Relaxed structures from a DFT study of gaseous Si(OH)2; name: dihydroxosilicon

They can include metastable forms and fragments. An ion may have rearranged or come apart. Learned potentials proposed many of the starting structures.

The neutral form of Si(OH)2 (2 H, 2 O and 1 Si atoms, singlet), relaxed in ωB97X-D3(BJ):
5
pbc="F F F"
Si -0.812 0.437 0.371
O 0.685 0.741 -0.293
H 0.926 1.667 -0.389
O -0.792 -1.208 0.334
H -0.006 -1.638 -0.022

The cation of Si(OH)2 (2 H, 2 O and 1 Si atoms, charge +1, doublet), relaxed in ωB97X-D3(BJ):
5
pbc="F F F"
Si -0.304 -0.361 0.299
O 1.243 -0.544 0.058
H 1.826 -1.249 0.372
O -0.924 0.923 -0.372
H -1.841 1.231 -0.357
